Relaxed structures from a DFT study of H at the coincidence interface of Ru(0001) with TiN(001)

They can include metastable forms and reference structures, such as a clean host or a free molecule. Learned potentials proposed many of the starting structures, and made any amorphous part.

A periodic cell (HN44Ru96Ti44), relaxed in r2SCAN with the first 38 atoms held:
185
Lattice="-2.7043 9.368 0 -10.8172 0 0 -0.429 -0.5017 21.4518" pbc="T T T"
Ti -2.168 0.465 18.149
N -4.201 0.799 18.135
Ti -6.295 1.341 18.107
N -8.354 1.766 18.148
Ti -3.885 2.95 18.144
N -5.932 3.42 18.097
Ti -7.97 3.885 18.119
Ti -5.561 5.494 18.135
N -7.658 6.037 18.132
Ti -9.691 6.379 18.146
N -5.207 7.596 18.126
Ti -7.274 8.098 18.121
N -9.36 8.602 18.129
N -10.891 -0.011 18.208
Ti -10.409 2.086 18.245
N -1.807 2.53 18.185
N -10.05 4.297 18.181
Ti -12.274 4.745 18.24
N -3.506 5.061 18.154
N -11.797 6.827 18.204
Ti -3.165 7.312 18.187
Ti -11.395 8.887 18.195
Ru -6.598 -0.209 20.249
Ru -7.976 2.171 20.239
Ru -5.228 7.061 20.241
Ru -3.906 0.036 20.282
Ru -2.406 2.287 20.295
Ru -9.383 4.516 20.277
Ru -3.836 4.66 20.254
Ru -7.951 6.779 20.281
Ru -1.024 -0.087 20.388
Ru -5.298 2.245 20.419
Ru -6.622 4.506 20.42
Ru -10.725 6.883 20.445
Ru -9.309 -0.116 20.604
Ru -13.286 6.917 20.571
Ru -10.657 2.24 20.667
Ru -11.979 4.565 20.661
Ru -4.795 1.169 0.985
Ru -2.084 1.17 1.022
Ru -6.159 3.495 1.038
Ru -3.441 3.523 1.037
Ru -7.502 5.827 1.011
Ru -4.796 5.884 1.011
Ru -8.836 8.168 0.999
Ru -6.152 8.224 0.953
Ru -7.467 1.162 1.065
Ru -8.825 3.525 1.12
Ru -10.179 5.87 1.148
Ru -2.122 5.857 1.147
Ru -3.461 8.2 1.058
Ru -10.219 1.178 1.202
Ru -11.591 3.509 1.196
Ru -11.557 8.21 1.185
Ru -6.133 0.381 3.163
Ru -3.443 0.385 3.168
Ru -0.763 0.378 3.232
Ru -7.493 2.722 3.182
Ru -4.789 2.725 3.177
Ru -2.118 2.709 3.208
Ru -8.844 5.074 3.195
Ru -6.134 5.076 3.179
Ru -3.466 5.063 3.19
Ru -10.2 7.422 3.216
Ru -7.485 7.418 3.161
Ru -4.81 7.417 3.17
Ru -8.851 0.397 3.252
Ru -10.204 2.74 3.26
Ru -11.561 5.083 3.256
Ru -12.927 7.419 3.255
Ru -7.506 1.164 5.328
Ru -4.778 1.166 5.295
Ru -8.86 3.511 5.347
Ru -6.145 3.501 5.287
Ru -7.503 5.846 5.283
Ru -4.774 5.872 5.335
Ru -8.855 8.185 5.296
Ru -6.128 8.209 5.313
Ru -10.221 1.167 5.385
Ru -2.081 1.169 5.377
Ru -11.571 3.508 5.366
Ru -3.423 3.516 5.351
Ru -10.212 5.861 5.362
Ru -2.095 5.858 5.365
Ru -11.574 8.202 5.386
Ru -3.445 8.204 5.377
Ru -6.123 5.073 7.348
Ru -7.486 7.409 7.346
Ru -6.151 0.376 7.358
Ru -7.523 2.718 7.394
Ru -4.765 2.729 7.401
Ru -8.881 5.061 7.422
Ru -8.869 0.415 7.549
Ru -3.426 0.382 7.495
Ru -2.095 2.702 7.541
Ru -10.199 2.757 7.53
Ru -3.441 5.032 7.489
Ru -11.54 5.09 7.509
Ru -10.24 7.421 7.478
Ru -4.824 7.432 7.504
Ru -0.733 0.368 7.592
Ru -12.894 7.422 7.564
H -3.585 6.49 8.741
Ru -6.153 3.518 9.338
Ru -7.484 5.847 9.331
Ru -4.85 1.169 9.429
Ru -8.832 8.21 9.389
Ru -7.411 1.211 9.545
Ru -11.497 3.573 9.574
Ru -1.972 5.824 9.638
Ru -6.31 8.184 9.634
Ru -10.182 1.295 9.704
Ru -8.75 3.571 9.729
Ru -2.087 1.038 9.757
Ru -3.483 3.416 9.762
Ru -4.947 5.793 9.778
Ru -10.145 5.916 9.763
Ru -3.388 8.105 9.766
Ru -11.518 8.3 9.761
Ti -4.14 0.812 11.821
N -6.323 1.293 11.803
Ti -5.855 3.379 11.768
N -8.075 3.816 11.818
N -5.51 5.584 11.838
Ti -7.711 6.049 11.756
N -7.229 8.13 11.801
Ti -9.429 8.605 11.805
Ti -10.848 0.026 11.902
N -2.102 0.524 11.881
Ti -8.434 1.732 11.855
N -10.468 2.079 11.874
Ti -1.743 2.62 11.867
N -3.804 3.053 11.855
Ti -10.154 4.228 11.881
N -12.203 4.71 11.884
Ti -3.426 5.158 11.872
N -9.766 6.35 11.856
Ti -11.822 6.786 11.904
N -3.101 7.321 11.881
Ti -5.132 7.66 11.857
N -11.465 8.887 11.879
N -4.209 0.872 13.916
Ti -6.3 1.309 13.928
N -8.386 1.715 13.946
Ti -3.831 2.999 13.943
N -5.934 3.425 13.894
Ti -8.014 3.871 13.907
Ti -5.565 5.529 13.912
N -7.647 5.974 13.899
N -5.188 7.685 13.945
Ti -7.28 8.094 13.928
N -9.363 8.528 13.918
N -10.84 0.017 13.98
Ti -2.116 0.473 13.966
Ti -10.477 2.116 13.99
N -1.744 2.578 13.972
N -10.108 4.265 13.97
Ti -12.197 4.705 13.992
N -3.466 5.134 13.962
Ti -9.733 6.389 13.951
N -11.826 6.822 13.977
Ti -3.101 7.289 13.989
Ti -11.455 8.919 13.975
Ti -4.206 0.829 16.02
N -6.296 1.297 16.033
N -3.842 2.984 16.048
Ti -5.928 3.415 16.01
N -8.017 3.855 16.031
N -5.563 5.543 16.033
Ti -7.647 6.006 16.019
Ti -5.19 7.647 16.047
N -7.282 8.102 16.034
Ti -9.367 8.567 16.034
Ti -10.842 0.027 16.082
N -2.118 0.435 16.066
Ti -8.387 1.728 16.054
N -10.478 2.144 16.108
Ti -1.745 2.592 16.095
Ti -10.113 4.247 16.091
N -12.192 4.693 16.111
Ti -3.474 5.117 16.064
N -9.737 6.404 16.058
Ti -11.823 6.808 16.078
N -3.096 7.247 16.092
N -11.462 8.959 16.088

A periodic cell (HN44Ru96Ti44), relaxed in r2SCAN with the first 38 atoms held:
185
Lattice="-2.7043 9.368 0 -10.8172 0 0 -0.429 -0.5017 21.4518" pbc="T T T"
Ti -2.168 0.465 18.149
N -4.201 0.799 18.135
Ti -6.295 1.341 18.107
N -8.354 1.766 18.148
Ti -3.885 2.95 18.144
N -5.932 3.42 18.097
Ti -7.97 3.885 18.119
Ti -5.561 5.494 18.135
N -7.658 6.037 18.132
Ti -9.691 6.379 18.146
N -5.207 7.596 18.126
Ti -7.274 8.098 18.121
N -9.36 8.602 18.129
N -10.891 -0.011 18.208
Ti -10.409 2.086 18.245
N -1.807 2.53 18.185
N -10.05 4.297 18.181
Ti -12.274 4.745 18.24
N -3.506 5.061 18.154
N -11.797 6.827 18.204
Ti -3.165 7.312 18.187
Ti -11.395 8.887 18.195
Ru -6.598 -0.209 20.249
Ru -7.976 2.171 20.239
Ru -5.228 7.061 20.241
Ru -3.906 0.036 20.282
Ru -2.406 2.287 20.295
Ru -9.383 4.516 20.277
Ru -3.836 4.66 20.254
Ru -7.951 6.779 20.281
Ru -1.024 -0.087 20.388
Ru -5.298 2.245 20.419
Ru -6.622 4.506 20.42
Ru -10.725 6.883 20.445
Ru -9.309 -0.116 20.604
Ru -13.286 6.917 20.571
Ru -10.657 2.24 20.667
Ru -11.979 4.565 20.661
Ru -4.788 1.175 0.984
Ru -2.076 1.177 1.021
Ru -6.151 3.5 1.039
Ru -3.434 3.529 1.034
Ru -7.494 5.834 1.011
Ru -4.789 5.891 1.007
Ru -8.829 8.174 0.996
Ru -6.145 8.23 0.952
Ru -7.463 1.168 1.067
Ru -8.819 3.532 1.119
Ru -10.173 5.877 1.148
Ru -3.453 8.205 1.057
Ru -10.209 1.184 1.204
Ru -11.58 3.515 1.2
Ru -2.112 5.863 1.151
Ru -11.548 8.216 1.185
Ru -6.12 0.391 3.162
Ru -3.428 0.395 3.162
Ru -0.748 0.387 3.23
Ru -7.479 2.732 3.183
Ru -4.775 2.736 3.177
Ru -2.105 2.721 3.208
Ru -8.832 5.086 3.197
Ru -6.12 5.087 3.175
Ru -3.452 5.074 3.187
Ru -10.187 7.432 3.22
Ru -7.472 7.428 3.156
Ru -4.794 7.426 3.167
Ru -8.836 0.407 3.253
Ru -10.19 2.75 3.266
Ru -11.546 5.095 3.26
Ru -12.911 7.43 3.256
Ru -7.482 1.175 5.332
Ru -4.758 1.176 5.288
Ru -8.839 3.531 5.347
Ru -6.125 3.517 5.283
Ru -7.483 5.861 5.282
Ru -4.749 5.888 5.334
Ru -8.833 8.204 5.294
Ru -6.107 8.219 5.309
Ru -10.201 1.179 5.386
Ru -2.058 1.184 5.372
Ru -11.55 3.525 5.367
Ru -3.4 3.537 5.355
Ru -10.192 5.882 5.367
Ru -2.079 5.875 5.372
Ru -11.55 8.22 5.392
Ru -3.426 8.214 5.378
Ru -6.092 5.092 7.343
Ru -7.464 7.422 7.343
Ru -6.12 0.39 7.368
Ru -7.477 2.743 7.384
Ru -4.744 2.749 7.382
Ru -8.856 5.084 7.429
Ru -8.835 0.418 7.542
Ru -3.394 0.399 7.468
Ru -2.065 2.72 7.532
Ru -10.197 2.789 7.517
Ru -11.522 5.109 7.51
Ru -3.424 5.081 7.508
Ru -10.21 7.446 7.499
Ru -4.777 7.431 7.52
Ru -0.715 0.375 7.591
Ru -12.884 7.44 7.567
H -8.753 2.034 8.721
Ru -6.112 3.545 9.339
Ru -7.446 5.862 9.333
Ru -4.779 1.191 9.4
Ru -8.783 8.23 9.412
Ru -11.499 3.603 9.577
Ru -1.998 5.864 9.576
Ru -6.252 8.186 9.589
Ru -7.303 1.212 9.683
Ru -3.451 3.452 9.743
Ru -4.884 5.816 9.699
Ru -3.387 8.079 9.717
Ru -2.073 1.043 9.76
Ru -10.212 1.317 9.775
Ru -8.725 3.618 9.788
Ru -10.141 5.937 9.764
Ru -11.514 8.305 9.768
Ti -4.156 0.784 11.803
N -6.367 1.27 11.793
N -3.819 3.041 11.845
Ti -5.872 3.362 11.754
N -8.088 3.812 11.843
N -5.513 5.572 11.815
Ti -7.734 6.016 11.759
N -7.258 8.113 11.793
Ti -9.459 8.571 11.816
Ti -10.869 0 11.896
N -2.118 0.507 11.874
Ti -8.47 1.722 11.88
N -10.49 2.069 11.88
Ti -1.761 2.615 11.867
Ti -10.177 4.228 11.894
N -12.206 4.688 11.923
Ti -3.432 5.154 11.861
N -9.785 6.34 11.863
Ti -11.846 6.762 11.901
N -3.122 7.305 11.873
Ti -5.155 7.634 11.852
N -11.491 8.863 11.888
N -4.226 0.862 13.908
Ti -6.309 1.3 13.919
Ti -3.845 2.986 13.937
N -5.943 3.416 13.891
Ti -8.023 3.864 13.913
Ti -5.573 5.516 13.91
N -7.656 5.967 13.898
N -5.202 7.674 13.939
Ti -7.293 8.085 13.924
N -9.378 8.518 13.922
N -10.857 0.005 13.979
Ti -2.135 0.463 13.96
N -8.402 1.704 13.955
Ti -10.497 2.104 13.994
N -1.758 2.566 13.973
N -10.12 4.255 13.98
Ti -12.212 4.693 14.003
N -3.478 5.124 13.958
Ti -9.748 6.379 13.96
N -11.84 6.811 13.978
Ti -3.114 7.279 13.99
Ti -11.474 8.907 13.976
Ti -4.214 0.825 16.018
N -6.303 1.292 16.028
N -3.848 2.979 16.046
Ti -5.931 3.412 16.01
N -8.022 3.85 16.033
N -5.569 5.538 16.033
Ti -7.649 6.003 16.018
Ti -5.197 7.642 16.042
N -7.288 8.099 16.033
Ti -9.374 8.562 16.035
Ti -10.85 0.022 16.082
N -2.125 0.429 16.064
Ti -8.394 1.722 16.056
N -10.485 2.139 16.109
Ti -1.754 2.586 16.095
Ti -10.119 4.242 16.097
N -12.198 4.688 16.117
Ti -3.483 5.112 16.064
N -9.743 6.4 16.061
Ti -11.832 6.804 16.082
N -3.104 7.242 16.093
N -11.469 8.954 16.088

A periodic cell (HN44Ru95Ti44), relaxed in r2SCAN with the first 38 atoms held:
184
Lattice="-2.7043 9.368 0 -10.8172 0 0 -0.429 -0.5017 21.4518" pbc="T T T"
Ti -2.168 0.465 18.149
N -4.201 0.799 18.135
Ti -6.295 1.341 18.107
N -8.354 1.766 18.148
Ti -3.885 2.95 18.144
N -5.932 3.42 18.097
Ti -7.97 3.885 18.119
Ti -5.561 5.494 18.135
N -7.658 6.037 18.132
Ti -9.691 6.379 18.146
N -5.207 7.596 18.126
Ti -7.274 8.098 18.121
N -9.36 8.602 18.129
N -10.891 -0.011 18.208
Ti -10.409 2.086 18.245
N -1.807 2.53 18.185
N -10.05 4.297 18.181
Ti -12.274 4.745 18.24
N -3.506 5.061 18.154
N -11.797 6.827 18.204
Ti -3.165 7.312 18.187
Ti -11.395 8.887 18.195
Ru -6.598 -0.209 20.249
Ru -7.976 2.171 20.239
Ru -5.228 7.061 20.241
Ru -3.906 0.036 20.282
Ru -2.406 2.287 20.295
Ru -9.383 4.516 20.277
Ru -3.836 4.66 20.254
Ru -7.951 6.779 20.281
Ru -1.024 -0.087 20.388
Ru -5.298 2.245 20.419
Ru -6.622 4.506 20.42
Ru -10.725 6.883 20.445
Ru -9.309 -0.116 20.604
Ru -13.286 6.917 20.571
Ru -10.657 2.24 20.667
Ru -11.979 4.565 20.661
Ru -4.792 1.178 0.993
Ru -2.08 1.178 1.031
Ru -6.153 3.502 1.042
Ru -3.439 3.533 1.045
Ru -7.494 5.837 1.031
Ru -4.793 5.895 1.013
Ru -8.833 8.177 1
Ru -6.148 8.233 0.957
Ru -7.467 1.174 1.074
Ru -8.822 3.534 1.127
Ru -3.46 8.206 1.066
Ru -10.212 1.188 1.21
Ru -11.583 3.519 1.207
Ru -10.177 5.881 1.153
Ru -2.115 5.867 1.159
Ru -11.55 8.218 1.194
Ru -6.13 0.397 3.174
Ru -3.436 0.399 3.176
Ru -0.756 0.393 3.241
Ru -7.489 2.74 3.209
Ru -4.784 2.744 3.187
Ru -2.112 2.728 3.22
Ru -8.838 5.092 3.205
Ru -6.13 5.095 3.189
Ru -3.46 5.082 3.199
Ru -10.193 7.435 3.244
Ru -7.48 7.433 3.168
Ru -4.802 7.432 3.204
Ru -8.842 0.416 3.263
Ru -10.195 2.757 3.273
Ru -11.554 5.101 3.27
Ru -12.921 7.436 3.267
Ru -7.501 1.189 5.348
Ru -4.772 1.188 5.3
Ru -6.138 3.536 5.309
Ru -7.491 5.871 5.317
Ru -8.839 8.209 5.318
Ru -6.132 8.221 5.338
Ru -10.211 1.194 5.398
Ru -2.07 1.188 5.388
Ru -11.561 3.533 5.383
Ru -8.855 3.544 5.376
Ru -3.41 3.548 5.371
Ru -10.198 5.883 5.384
Ru -4.777 5.883 5.359
Ru -2.093 5.886 5.387
Ru -11.561 8.23 5.402
Ru -3.444 8.223 5.399
Ru -6.133 0.415 7.374
Ru -7.515 2.748 7.42
Ru -4.745 2.76 7.388
Ru -6.153 5.151 7.413
Ru -7.469 7.39 7.394
Ru -3.426 0.417 7.498
Ru -2.073 2.725 7.546
Ru -11.538 5.13 7.527
Ru -8.807 5.126 7.451
Ru -3.441 5.091 7.524
Ru -10.215 7.459 7.506
Ru -0.723 0.398 7.603
Ru -8.861 0.451 7.56
Ru -10.189 2.794 7.558
Ru -12.902 7.449 7.569
Ru -4.811 7.431 7.561
Ru -6.112 3.54 9.337
Ru -4.841 1.251 9.426
H -8.476 5.38 9.365
Ru -8.792 8.257 9.407
Ru -7.38 1.218 9.577
Ru -11.49 3.636 9.601
Ru -2.019 5.881 9.596
Ru -6.289 8.178 9.613
Ru -10.177 1.373 9.748
Ru -8.708 3.585 9.721
Ru -4.974 5.822 9.707
Ru -3.419 8.081 9.721
Ru -2.101 1.031 9.758
Ru -3.449 3.455 9.754
Ru -10.171 6.004 9.754
Ru -11.525 8.343 9.768
Ti -7.668 5.937 11.688
N -7.242 8.087 11.722
Ti -4.15 0.783 11.799
N -6.336 1.265 11.796
N -3.8 3.031 11.843
Ti -5.85 3.344 11.768
N -8.059 3.819 11.799
Ti -3.432 5.149 11.849
N -5.524 5.557 11.786
N -9.755 6.331 11.835
Ti -5.148 7.632 11.842
Ti -9.445 8.567 11.811
Ti -10.856 0.002 11.882
N -2.109 0.498 11.87
Ti -8.437 1.732 11.854
N -10.468 2.067 11.867
Ti -1.747 2.603 11.864
Ti -10.152 4.231 11.885
N -12.187 4.676 11.892
Ti -11.834 6.759 11.891
N -3.11 7.296 11.852
N -11.475 8.869 11.873
N -7.647 5.959 13.822
N -4.213 0.85 13.903
Ti -6.3 1.29 13.919
N -8.388 1.703 13.942
Ti -3.83 2.985 13.933
N -5.933 3.409 13.885
Ti -8.01 3.856 13.901
N -3.467 5.119 13.947
Ti -5.563 5.516 13.893
Ti -9.729 6.377 13.924
N -5.195 7.667 13.929
Ti -7.287 8.065 13.882
N -9.365 8.508 13.907
N -10.846 0.001 13.967
Ti -2.124 0.454 13.954
Ti -10.482 2.102 13.981
N -1.745 2.56 13.967
N -10.107 4.251 13.964
Ti -12.199 4.688 13.989
N -11.829 6.807 13.966
Ti -3.106 7.27 13.974
Ti -11.465 8.907 13.965
Ti -4.208 0.819 16.015
N -6.297 1.289 16.027
Ti -8.388 1.723 16.05
N -3.843 2.976 16.043
Ti -5.928 3.409 16.001
N -8.017 3.85 16.025
N -5.566 5.536 16.021
Ti -7.647 5.999 16.002
N -9.737 6.397 16.046
Ti -5.195 7.638 16.034
N -7.283 8.094 16.015
Ti -9.368 8.556 16.024
Ti -10.845 0.018 16.075
N -2.12 0.426 16.058
N -10.479 2.137 16.102
Ti -1.747 2.584 16.09
Ti -10.11 4.245 16.084
N -12.192 4.686 16.108
Ti -3.479 5.111 16.057
Ti -11.825 6.8 16.073
N -3.099 7.24 16.084
N -11.464 8.951 16.082

A slab (HN44Ru96Ti44), relaxed in r2SCAN with the first 38 atoms held:
185
Lattice="-2.7043 9.368 0 -10.8172 0 0 0 0 32.19" pbc="T T F"
N -4.201 0.799 12.841
Ti -6.295 1.341 12.812
Ti -3.885 2.95 12.849
N -5.932 3.42 12.803
Ti -7.97 3.885 12.824
Ti -5.561 5.494 12.841
N -7.658 6.037 12.838
N -5.207 7.596 12.832
Ti -7.274 8.098 12.827
N -9.36 8.602 12.834
Ti -2.168 0.465 12.855
N -8.354 1.766 12.853
N -1.807 2.53 12.89
N -10.05 4.297 12.887
Ti -1.456 4.745 12.945
N -3.506 5.061 12.86
Ti -9.691 6.379 12.852
N -11.797 6.827 12.91
Ti -3.165 7.312 12.892
Ti -11.395 8.887 12.901
N -2.778 9.357 12.914
Ti -10.409 2.086 12.95
Ru -7.976 2.171 14.945
Ru -5.228 7.061 14.946
Ru -3.906 0.036 14.987
Ru -2.406 2.287 15.001
Ru -9.383 4.516 14.982
Ru -3.836 4.66 14.959
Ru -7.951 6.779 14.987
Ru -9.302 9.159 14.955
Ru -5.298 2.245 15.125
Ru -6.622 4.506 15.125
Ru -3.728 9.281 15.093
Ru -10.725 6.883 15.151
Ru -2.468 6.917 15.277
Ru -12.013 9.252 15.31
Ru -10.657 2.24 15.373
Ru -11.979 4.565 15.367
N -2.115 0.434 6.515
N -6.3 1.29 6.502
N -10.481 2.141 6.517
N -3.836 2.989 6.509
N -8.023 3.845 6.506
N -1.38 4.692 6.519
N -5.559 5.545 6.503
N -9.744 6.399 6.513
N -3.099 7.245 6.519
N -7.282 8.101 6.501
N -11.465 8.955 6.518
Ti -0.028 0.012 6.684
Ti -4.201 0.859 6.661
Ti -8.398 1.716 6.673
Ti -1.743 2.567 6.682
Ti -5.93 3.415 6.654
Ti -10.116 4.267 6.68
Ti -3.462 5.118 6.675
Ti -7.658 5.971 6.66
Ti -11.831 6.822 6.683
Ti -5.185 7.671 6.668
Ti -9.378 8.53 6.667
N -4.208 0.861 8.631
Ti -6.302 1.29 8.648
N -8.392 1.712 8.649
N -5.929 3.416 8.622
Ti -5.556 5.542 8.648
N -7.65 5.971 8.63
N -5.189 7.674 8.641
Ti -7.281 8.099 8.647
N -9.373 8.526 8.639
N -0.027 0.012 8.661
Ti -2.118 0.436 8.664
Ti -10.481 2.136 8.674
N -1.746 2.567 8.663
Ti -3.837 2.987 8.655
Ti -8.022 3.848 8.653
N -10.112 4.267 8.662
Ti -1.378 4.697 8.676
N -3.466 5.121 8.652
Ti -9.741 6.398 8.662
N -11.831 6.823 8.659
Ti -3.099 7.254 8.673
Ti -11.465 8.948 8.671
Ti -4.198 0.841 10.709
Ti -8.398 1.725 10.735
Ti -5.926 3.42 10.7
Ti -3.467 5.105 10.739
Ti -7.655 5.995 10.707
Ti -5.185 7.648 10.725
Ti -9.378 8.551 10.721
Ti -0.029 0.018 10.756
N -2.116 0.431 10.781
N -6.299 1.293 10.754
N -10.481 2.142 10.817
Ti -1.742 2.575 10.769
N -3.837 2.98 10.77
N -8.021 3.852 10.761
Ti -10.118 4.257 10.772
N -1.377 4.691 10.818
N -5.56 5.54 10.761
N -9.743 6.401 10.78
Ti -11.83 6.812 10.754
N -3.097 7.245 10.8
N -7.282 8.101 10.755
N -11.467 8.955 10.802
Ru -6.585 7.726 17.115
Ru -7.893 0.668 17.225
Ru -5.226 0.674 17.15
Ru -2.515 0.671 17.174
Ru -6.587 2.997 17.206
Ru -3.875 3.025 17.188
Ru -7.925 5.329 17.175
Ru -5.229 5.384 17.167
Ru -9.263 7.672 17.158
Ru -3.892 7.699 17.212
Ru -9.246 3.029 17.276
Ru -10.596 5.373 17.3
Ru -2.55 5.353 17.304
Ru -11.975 7.711 17.339
Ru -10.641 0.678 17.355
Ru -1.199 3.008 17.352
Ru -5.224 2.231 19.333
Ru -6.571 4.578 19.334
Ru -3.901 4.571 19.34
Ru -7.919 6.917 19.321
Ru -5.244 6.921 19.324
Ru -9.266 9.249 19.331
Ru -6.582 9.257 19.317
Ru -7.921 2.226 19.356
Ru -2.552 2.221 19.354
Ru -10.622 2.252 19.404
Ru -11.982 4.589 19.393
Ru -9.27 4.577 19.373
Ru -10.616 6.923 19.378
Ru -2.536 6.923 19.381
Ru -11.97 9.272 19.396
Ru -3.898 9.254 19.363
Ru -10.638 0.671 21.514
Ru -7.92 0.671 21.51
Ru -5.223 0.674 21.476
Ru -2.527 0.675 21.501
Ru -9.274 3.015 21.531
Ru -6.572 3.018 21.482
Ru -3.878 3.02 21.501
Ru -1.179 3.014 21.51
Ru -10.628 5.358 21.527
Ru -7.922 5.361 21.492
Ru -5.229 5.362 21.494
Ru -2.53 5.357 21.504
Ru -11.985 7.697 21.514
Ru -9.268 7.701 21.49
Ru -6.58 7.703 21.48
Ru -3.881 7.702 21.497
Ru -7.916 2.231 23.633
Ru -5.227 2.233 23.645
Ru -2.532 2.232 23.637
Ru -6.577 4.575 23.642
Ru -3.879 4.576 23.637
Ru -10.627 6.928 23.638
Ru -7.927 6.92 23.637
Ru -5.231 6.919 23.634
Ru -2.526 6.919 23.644
Ru -11.982 9.26 23.646
Ru -9.278 9.259 23.641
Ru -6.58 9.26 23.637
Ru -3.88 9.261 23.643
Ru -10.634 2.236 23.657
Ru -11.989 4.577 23.657
Ru -9.274 4.578 23.651
Ru -10.63 0.655 25.684
Ru -7.929 0.668 25.686
Ru -5.221 0.673 25.685
Ru -2.526 0.673 25.686
Ru -9.272 3.008 25.709
Ru -6.571 3.017 25.685
Ru -3.881 3.017 25.687
Ru -1.174 3.007 25.705
Ru -10.635 5.368 25.708
Ru -7.913 5.364 25.686
Ru -5.23 5.356 25.685
Ru -2.532 5.366 25.682
Ru -11.989 7.693 25.683
Ru -9.272 7.696 25.686
Ru -6.576 7.698 25.683
Ru -3.877 7.7 25.681
H -10.626 3.795 26.771

A slab (HN44Ru96Ti44), relaxed in r2SCAN with the first 38 atoms held:
185
Lattice="-2.7043 9.368 0 -10.8172 0 0 0 0 32.19" pbc="T T F"
N -4.201 0.799 12.841
Ti -6.295 1.341 12.812
Ti -3.885 2.95 12.849
N -5.932 3.42 12.803
Ti -7.97 3.885 12.824
Ti -5.561 5.494 12.841
N -7.658 6.037 12.838
N -5.207 7.596 12.832
Ti -7.274 8.098 12.827
N -9.36 8.602 12.834
Ti -2.168 0.465 12.855
N -8.354 1.766 12.853
N -1.807 2.53 12.89
N -10.05 4.297 12.887
Ti -1.456 4.745 12.945
N -3.506 5.061 12.86
Ti -9.691 6.379 12.852
N -11.797 6.827 12.91
Ti -3.165 7.312 12.892
Ti -11.395 8.887 12.901
N -2.778 9.357 12.914
Ti -10.409 2.086 12.95
Ru -7.976 2.171 14.945
Ru -5.228 7.061 14.946
Ru -3.906 0.036 14.987
Ru -2.406 2.287 15.001
Ru -9.383 4.516 14.982
Ru -3.836 4.66 14.959
Ru -7.951 6.779 14.987
Ru -9.302 9.159 14.955
Ru -5.298 2.245 15.125
Ru -6.622 4.506 15.125
Ru -3.728 9.281 15.093
Ru -10.725 6.883 15.151
Ru -2.468 6.917 15.277
Ru -12.013 9.252 15.31
Ru -10.657 2.24 15.373
Ru -11.979 4.565 15.367
N -2.115 0.434 6.516
N -6.299 1.29 6.502
N -10.479 2.142 6.518
N -3.835 2.989 6.51
N -8.022 3.845 6.506
N -1.379 4.692 6.519
N -5.558 5.545 6.503
N -9.743 6.399 6.513
N -3.098 7.245 6.519
N -7.281 8.102 6.501
N -11.464 8.956 6.518
Ti -0.027 0.012 6.684
Ti -4.2 0.859 6.661
Ti -8.396 1.716 6.674
Ti -1.742 2.568 6.682
Ti -5.928 3.414 6.655
Ti -10.114 4.265 6.68
Ti -3.462 5.118 6.676
Ti -7.658 5.97 6.661
Ti -11.83 6.821 6.683
Ti -5.184 7.671 6.668
Ti -9.378 8.53 6.667
N -4.208 0.861 8.631
Ti -6.3 1.29 8.649
N -8.392 1.712 8.649
N -5.929 3.416 8.622
Ti -5.556 5.542 8.648
N -7.65 5.972 8.631
N -5.189 7.675 8.641
Ti -7.281 8.1 8.647
N -9.373 8.526 8.639
N -0.027 0.012 8.661
Ti -2.117 0.436 8.665
Ti -10.481 2.136 8.674
N -1.746 2.568 8.664
Ti -3.836 2.986 8.656
Ti -8.022 3.848 8.653
N -10.111 4.266 8.662
Ti -1.377 4.697 8.676
N -3.466 5.121 8.652
Ti -9.741 6.398 8.662
N -11.83 6.822 8.659
Ti -3.098 7.255 8.672
Ti -11.465 8.948 8.671
Ti -4.198 0.841 10.709
Ti -8.397 1.725 10.736
Ti -5.926 3.421 10.7
Ti -3.467 5.106 10.739
Ti -7.655 5.995 10.707
Ti -5.185 7.647 10.725
Ti -9.378 8.551 10.721
Ti -0.029 0.018 10.756
N -2.116 0.431 10.781
N -6.298 1.293 10.754
N -10.48 2.142 10.818
Ti -1.742 2.576 10.769
N -3.837 2.981 10.771
N -8.021 3.852 10.761
Ti -10.118 4.257 10.773
N -1.377 4.691 10.819
N -5.56 5.541 10.761
N -9.742 6.402 10.78
Ti -11.83 6.812 10.754
N -3.097 7.245 10.8
N -7.282 8.101 10.756
N -11.467 8.955 10.802
Ru -6.588 7.73 17.114
Ru -7.897 0.672 17.225
Ru -5.23 0.677 17.151
Ru -2.518 0.674 17.173
Ru -6.591 3 17.206
Ru -3.879 3.029 17.189
Ru -7.93 5.331 17.175
Ru -5.233 5.389 17.166
Ru -9.267 7.676 17.159
Ru -3.895 7.702 17.212
Ru -9.25 3.034 17.276
Ru -10.6 5.378 17.299
Ru -2.554 5.356 17.303
Ru -11.979 7.716 17.34
Ru -10.646 0.682 17.354
Ru -1.203 3.011 17.352
Ru -5.231 2.238 19.332
Ru -6.578 4.585 19.334
Ru -3.908 4.578 19.34
Ru -7.925 6.924 19.32
Ru -5.251 6.929 19.323
Ru -9.274 9.257 19.331
Ru -6.589 9.265 19.317
Ru -7.928 2.234 19.357
Ru -2.559 2.228 19.356
Ru -10.63 2.256 19.405
Ru -11.99 4.595 19.392
Ru -9.277 4.583 19.372
Ru -10.624 6.93 19.378
Ru -2.544 6.931 19.381
Ru -11.979 9.28 19.399
Ru -3.904 9.261 19.364
Ru -10.649 0.681 21.519
Ru -7.929 0.683 21.512
Ru -5.233 0.683 21.476
Ru -2.538 0.685 21.505
Ru -9.285 3.026 21.533
Ru -6.583 3.026 21.486
Ru -3.887 3.029 21.505
Ru -1.189 3.024 21.51
Ru -10.639 5.368 21.52
Ru -7.933 5.37 21.489
Ru -5.239 5.373 21.494
Ru -2.54 5.366 21.501
Ru -11.994 7.708 21.518
Ru -9.28 7.711 21.491
Ru -6.589 7.712 21.479
Ru -3.893 7.712 21.499
Ru -7.933 2.245 23.638
Ru -5.24 2.244 23.64
Ru -2.541 2.246 23.642
Ru -12.001 4.591 23.647
Ru -9.288 4.593 23.641
Ru -6.589 4.589 23.641
Ru -3.892 4.589 23.637
Ru -10.64 6.933 23.647
Ru -7.939 6.933 23.636
Ru -5.244 6.93 23.636
Ru -2.539 6.93 23.643
Ru -11.994 9.272 23.644
Ru -9.29 9.271 23.641
Ru -6.594 9.27 23.639
Ru -3.893 9.27 23.643
Ru -10.646 2.249 23.653
Ru -10.646 0.657 25.713
Ru -7.927 0.675 25.685
Ru -5.234 0.687 25.686
Ru -2.551 0.68 25.686
Ru -9.275 3.044 25.72
Ru -6.592 3.029 25.683
Ru -3.887 3.029 25.685
Ru -1.201 3.038 25.712
Ru -10.649 5.382 25.687
Ru -7.938 5.362 25.683
Ru -5.244 5.365 25.685
Ru -2.532 5.366 25.679
Ru -12.006 7.713 25.683
Ru -9.286 7.71 25.687
Ru -6.592 7.71 25.686
Ru -3.885 7.719 25.681
H -10.631 2.24 26.747
